Relaxed structures: Au on In2AsP(110)

The contact is strained to fit the semiconductor's face, in one or more orientations, and the learned potential PET-MAD chose the terminations. DFT then relaxed each cell, with the semiconductor's middle held.

A periodic cell with two interfaces (As10Au32In26P12), relaxed in r2SCAN:
80
Lattice="4.2479 6.001 0 -4.2479 6.001 0 2.0869 -1.3538 36.9659" pbc="T T T"
In 0 0.047 1.062
In 0 6.048 1.062
P -2.124 7.501 1.062
P 2.124 7.501 1.062
In 2.124 2.953 3.186
As 0 4.501 3.186
In 2.124 8.954 3.186
As 0 10.502 3.186
In 0 6.048 5.309
In 4.248 6.048 5.309
P -2.124 7.501 5.309
P 2.124 7.501 5.309
In 2.122 3.001 7.359
In 2.122 9.003 7.359
As -0.002 4.551 7.494
As -0.002 10.551 7.5
P -2.135 7.449 9.397
P 2.125 7.448 9.396
In -0.005 6.006 9.777
In 4.243 5.988 9.8
In 2.096 3.068 11.324
In 2.141 9.067 11.323
Au 4.242 4.639 12.162
Au -0.006 4.692 12.152
Au -0.006 1.51 12.619
Au -0.007 7.576 12.626
Au -2.118 5.965 13.733
Au 2.105 5.965 13.734
Au 2.106 3.026 14.057
Au 2.126 9.027 14.056
Au -0.009 4.554 15.231
Au 4.239 4.551 15.224
Au -0.009 1.518 15.374
Au -0.009 7.525 15.381
Au -2.137 6.009 16.626
Au 2.115 6.009 16.628
Au 2.111 3.056 16.828
Au 2.112 9.06 16.826
Au -0.016 1.554 18.122
Au -0.012 7.556 18.127
Au -0.013 4.564 18.159
Au 4.233 4.562 18.158
Au -2.141 6.088 19.43
Au 2.107 6.079 19.436
Au 2.106 3.139 19.692
Au 2.106 9.145 19.685
Au -0.031 1.62 20.864
Au -0.008 7.62 20.866
Au -0.028 4.589 21.055
Au 4.236 4.591 21.055
Au 2.104 6.114 22.218
Au -2.144 6.163 22.214
Au 2.104 3.265 22.677
Au 2.104 9.312 22.682
In -0.037 1.715 23.572
In 0 7.717 23.573
In -2.15 4.632 25.044
In 2.098 4.618 25.026
P -0.021 6.068 25.467
P 4.217 6.068 25.466
As 2.095 3.155 27.324
As 2.095 9.159 27.33
In -0.03 1.608 27.519
In -0.029 7.609 27.52
In -2.157 4.662 29.492
In 2.091 4.659 29.488
P -0.032 6.117 29.582
P 4.214 6.117 29.582
In -0.037 1.599 31.657
As 2.087 3.147 31.657
In -0.037 7.6 31.657
As 2.087 9.148 31.657
In -2.161 4.694 33.78
In 2.087 4.694 33.78
P -0.037 6.148 33.78
P 4.211 6.148 33.78
As 2.087 3.147 35.904
In -0.037 7.6 35.904
In 4.211 7.6 35.904
As 2.087 9.148 35.904

A periodic cell with two interfaces (As10Au39In27P12), relaxed in r2SCAN:
88
Lattice="0 6.001 0 -8.4958 0 0 3.7976 -0.0829 39.694" pbc="T T T"
In -4.248 0.047 1.062
In 0 0.047 1.062
P -6.372 1.5 1.062
P -2.124 1.5 1.062
In -6.372 2.953 3.186
In -2.124 2.953 3.186
As -4.248 4.501 3.186
As 0 4.501 3.186
In -4.248 0.047 5.309
In 0 0.047 5.309
P -6.372 1.5 5.309
P -2.124 1.5 5.309
In -6.361 3.017 7.343
In -2.141 2.972 7.423
As -0.009 4.522 7.473
As -4.246 4.563 7.517
P -6.393 1.522 9.409
P -2.12 1.465 9.501
In -0.003 0.005 9.695
In -4.259 0.022 9.793
In -6.53 3.243 11.256
In -1.923 2.703 11.726
Au -4.088 4.304 11.967
Au -0.174 4.703 12.102
Au -6.245 0.009 12.238
Au -2.299 0.188 12.907
Au 0.42 1.932 13.182
In -4.661 1.928 13.364
Au -6.421 0.397 15.079
Au -6.391 3.508 15.099
Au -0.744 3.632 15.058
Au -0.744 0.482 15.222
Au -3.54 3.634 15.177
Au -3.567 0.462 15.35
Au 0.709 2.006 17.178
Au -2.112 2.065 17.204
Au 0.709 4.979 17.215
Au -4.993 2.018 17.251
Au -5.001 4.997 17.274
Au -2.118 4.984 17.281
Au -6.387 0.488 19.294
Au -3.538 0.505 19.279
Au -0.71 0.501 19.255
Au -6.381 3.508 19.299
Au -3.547 3.5 19.305
Au -0.71 3.501 19.289
Au -4.972 1.966 21.328
Au -2.123 1.975 21.285
Au 0.723 1.984 21.298
Au -2.136 5.005 21.329
Au -4.959 5.021 21.374
Au 0.708 5.004 21.36
Au -0.664 0.496 23.335
Au -3.559 0.565 23.441
Au -3.552 3.409 23.356
Au -0.712 3.433 23.351
Au 2.143 3.47 23.381
Au 2.159 0.548 23.55
In -2.141 4.967 25.315
Au -5.024 4.912 25.416
Au -1.808 1.841 25.471
Au 0.637 4.92 25.532
In 1.157 2.155 25.627
Au -3.59 3.327 27.044
In -0.248 5.839 27.94
In -4.652 5.859 27.948
P -2.507 1.351 27.952
P 1.786 1.433 28.038
In -2.541 2.836 30.117
In 1.718 2.89 30.149
As -0.432 4.396 30.128
As -4.656 4.425 30.177
In -4.692 -0.018 32.279
In -0.44 -0.036 32.254
P -2.56 1.411 32.265
P 1.678 1.419 32.264
In -2.574 2.87 34.385
In 1.674 2.87 34.385
As -4.698 4.418 34.385
As -0.45 4.418 34.385
In -4.698 -0.036 36.508
In -0.45 -0.036 36.508
P -2.574 1.417 36.508
P 1.674 1.417 36.508
In -2.574 2.87 38.632
In 1.674 2.87 38.632
As -4.698 4.418 38.632
As -0.45 4.418 38.632

A periodic cell with two interfaces (As21Au53In44P20), relaxed in r2SCAN:
138
Lattice="4.2479 6.001 0 -8.4958 6.001 0 -4.8387 1.7492 42.8037" pbc="T T T"
P -2.124 1.5 1.062
In -8.496 6.048 1.062
In -4.248 6.048 1.062
In 0 6.048 1.062
P -6.372 7.501 1.062
P -2.124 7.501 1.062
In -2.124 2.953 3.186
As -4.248 4.501 3.186
As 0 4.501 3.186
In -6.372 8.954 3.186
In -2.124 8.954 3.186
As -4.248 10.502 3.186
P -2.124 1.5 5.309
In -8.496 6.048 5.309
In -4.248 6.048 5.309
In 0 6.048 5.309
P -6.372 7.501 5.309
P -2.124 7.501 5.309
In -2.133 2.947 7.434
As -4.247 4.505 7.421
In -6.385 8.982 7.407
In -2.122 8.956 7.439
As -4.245 10.509 7.437
As -0.022 4.518 7.467
P -2.154 1.459 9.528
In -4.237 6.066 9.536
P -6.368 7.516 9.496
In -0.051 6.031 9.643
In -8.489 6.07 9.562
P -2.13 7.537 9.577
As -4.233 4.496 11.641
In -6.414 9.015 11.569
In -2.134 2.874 11.659
As -4.277 10.547 11.695
As -0.071 4.49 11.808
In -2.161 8.953 11.757
P -2.239 1.249 13.727
In -4.108 6.21 13.653
P -6.28 7.578 13.654
In -8.191 5.876 13.98
Au -1.973 7.824 14.172
In 0.057 5.536 14.304
Au -3.695 2.881 14.67
Au -6.432 8.955 15.544
Au -3.641 9.737 15.637
Au -2.371 5.493 15.723
Au -9.458 7.783 15.698
Au -5.269 4.75 15.782
Au -0.04 4.332 16.84
Au -7.26 6.344 16.973
Au -4.378 7.245 16.96
Au -1.517 8.15 17.016
Au -5.764 11.263 16.989
Au -2.966 3.235 17.311
Au 0.643 6.721 18.378
Au -6.459 8.805 18.385
Au -3.608 9.732 18.442
Au -2.161 5.767 18.543
Au -9.264 7.811 18.468
Au -5.082 4.789 18.566
Au -0.047 4.277 19.833
Au -7.157 6.309 19.826
Au -4.323 7.283 19.789
Au -1.434 8.269 19.844
Au -5.732 11.303 19.837
Au -2.856 3.306 20.052
Au -6.459 8.81 21.227
Au -3.551 9.818 21.194
Au 0.644 6.783 21.252
Au -9.254 7.775 21.331
Au -4.959 4.799 21.358
Au -2.143 5.809 21.381
Au -4.274 7.323 22.549
Au -5.718 11.272 22.65
Au -7.117 6.298 22.659
Au -1.413 8.324 22.685
Au -8.56 10.268 22.731
Au -2.81 3.325 22.866
Au -3.565 9.81 23.936
Au 0.734 6.702 24.036
Au -6.423 8.741 24.051
Au -4.913 4.831 24.169
Au -9.26 7.758 24.197
Au -2.018 5.887 24.341
Au -4.31 7.311 25.315
Au -7.151 6.296 25.524
Au -1.147 8.386 25.526
Au -5.616 11.177 25.588
Au -2.682 3.523 25.738
Au -8.329 10.187 25.684
Au -3.354 9.76 26.67
In 0.847 6.849 26.779
Au -6.335 8.622 27.026
Au -4.735 4.845 27.143
Au -9.271 7.903 27.139
In -2.709 7.238 27.569
In -2.366 3.954 28.486
As -5.209 6.946 28.67
In -6.959 4.816 29.028
As -0.635 6.117 28.959
In -6.815 10.397 28.983
As -9.169 6.311 29.062
P -2.729 3.268 31.014
In -0.571 7.781 31.069
P -2.666 9.302 31.13
In -9.142 7.778 31.216
In -4.828 7.873 31.154
P -7.01 9.229 31.263
In -2.705 4.702 33.174
As -4.816 6.262 33.224
As -0.598 6.271 33.226
In -6.937 4.709 33.27
As -9.08 6.228 33.314
In -6.977 10.73 33.311
P -2.717 3.269 35.335
In -9.095 7.811 35.395
In -4.828 7.797 35.368
In -0.586 7.798 35.368
P -6.961 9.241 35.395
P -2.705 9.252 35.38
In -6.963 4.702 37.495
In -2.715 4.702 37.495
As -9.087 6.25 37.495
As -4.839 6.25 37.495
In -6.963 10.703 37.495
As -9.087 12.251 37.495
In -9.087 7.797 39.618
In -4.839 7.797 39.618
In -0.591 7.797 39.618
P -11.211 9.251 39.618
P -6.963 9.251 39.618
P -2.715 9.251 39.618
In -6.963 4.702 41.742
In -2.715 4.702 41.742
As -9.087 6.25 41.742
As -4.839 6.25 41.742
In -6.963 10.703 41.742
As -9.087 12.251 41.742

A periodic cell with two interfaces (As17Au65In41P18), relaxed in r2SCAN:
141
Lattice="4.2479 6.001 0 -8.4958 6.001 0 -1.597 -0.0647 42.3431" pbc="T T T"
P -2.124 1.5 1.062
In -8.496 6.048 1.062
In -4.248 6.048 1.062
In 0 6.048 1.062
P -6.372 7.501 1.062
P -2.124 7.501 1.062
In -2.124 2.953 3.186
As -4.248 4.501 3.186
As 0 4.501 3.186
In -6.372 8.954 3.186
In -2.124 8.954 3.186
As -4.248 10.502 3.186
P -2.124 1.5 5.309
In -8.496 6.048 5.309
In -4.248 6.048 5.309
In 0 6.048 5.309
P -6.372 7.501 5.309
P -2.124 7.501 5.309
In -2.143 2.997 7.383
In -6.389 9.012 7.355
In -2.102 8.972 7.415
As -4.236 10.517 7.448
As -0.024 4.542 7.502
As -4.249 4.551 7.481
P -2.189 1.407 9.383
P -6.372 7.473 9.385
P -2.11 7.509 9.528
In -8.53 6.033 9.637
In -4.228 6.045 9.709
In -0.039 5.927 9.82
In -6.158 9.184 11.235
In -2.255 2.645 11.565
In -2.201 8.957 11.661
Au -0.021 4.282 12.046
Au -4.158 4.594 11.957
Au -4.182 10.942 12.059
Au -0.166 6.985 12.596
Au -4.555 7.217 12.596
Au -0.299 1.604 13.282
In 2.005 5.758 13.862
Au -2.028 3.924 14.009
In -6.538 5.839 13.987
Au -6.411 8.921 13.978
Au -4.861 3.151 14.177
Au -3.541 9.264 14.201
Au -2.395 6.661 14.254
Au 0.038 3.375 15.938
Au -4.565 5.051 16.161
Au -0.727 0.691 16.272
Au 0.825 6.048 16.399
Au -6.526 7.25 16.446
Au -2.68 2.76 16.483
Au -5.737 9.966 16.497
Au -1.843 5.418 16.615
Au -3.817 7.732 16.598
Au -3.007 10.511 16.6
Au -1.117 8.184 16.691
Au -2.285 1.21 18.931
Au 0.405 1.792 18.857
Au -4.213 3.423 18.977
Au -1.486 3.917 18.979
Au 1.186 4.489 18.957
Au -6.145 5.603 18.961
Au -3.453 6.133 18.956
Au -5.389 8.338 18.99
Au -4.605 11.068 18.975
Au -0.743 6.651 19.078
Au -2.676 8.864 19.112
Au -1.086 2.36 21.406
Au -3.047 4.568 21.397
Au 2.361 5.643 21.433
Au -4.969 6.73 21.426
Au -6.895 8.9 21.445
Au -5.749 3.994 21.498
Au -0.355 5.099 21.518
Au -7.672 6.178 21.465
Au 0.432 7.805 21.454
Au -4.193 9.46 21.517
Au -2.253 7.257 21.624
Au -2.557 2.988 23.752
Au -4.534 5.197 23.838
Au -0.688 0.822 23.908
Au 0.086 3.618 23.947
Au -6.445 7.336 23.922
Au -5.71 10.12 23.884
Au 0.841 6.315 24.016
Au -3.708 7.907 23.977
Au -7.252 4.61 24.104
Au -1.039 8.488 24.115
Au -1.838 5.701 24.307
Au -3.609 3.922 26.103
Au -5.215 8.591 26.232
Au -7.983 8.009 26.255
Au 1.15 4.781 26.401
Au -5.994 5.803 26.409
Au -4.554 11.372 26.484
Au -2.147 1.587 26.608
Au -0.581 7.042 26.611
Au -3.277 6.674 26.673
Au -1.728 4.786 28.076
As -5.896 4.424 28.487
In -3.632 8.661 28.541
In -3.738 2.81 28.615
As -5.813 10.379 28.571
In 0.241 3.051 28.712
In -1.562 5.883 30.515
In -5.859 5.98 30.601
In 2.689 6.032 30.651
P -3.691 7.347 30.731
P 0.531 7.416 30.729
P -7.961 7.487 30.715
As -1.588 4.442 32.746
In -3.725 2.91 32.822
In 0.535 2.908 32.842
As -5.86 4.446 32.76
In -3.71 8.866 32.799
As -5.823 10.438 32.764
In -5.843 5.97 34.9
In -1.596 5.978 34.89
In 2.66 5.974 34.899
P -7.962 7.43 34.929
P -3.721 7.427 34.924
P 0.533 7.431 34.918
In -3.721 2.888 37.034
In 0.527 2.888 37.034
As -5.845 4.436 37.034
As -1.597 4.436 37.034
In -3.721 8.889 37.034
As -5.845 10.437 37.034
In -5.845 5.983 39.158
In -1.597 5.983 39.158
In 2.651 5.983 39.158
P -7.969 7.437 39.158
P -3.721 7.437 39.158
P 0.527 7.437 39.158
In -3.721 2.888 41.281
In 0.527 2.888 41.281
As -5.845 4.436 41.281
As -1.597 4.436 41.281
In -3.721 8.889 41.281
As -5.845 10.437 41.281
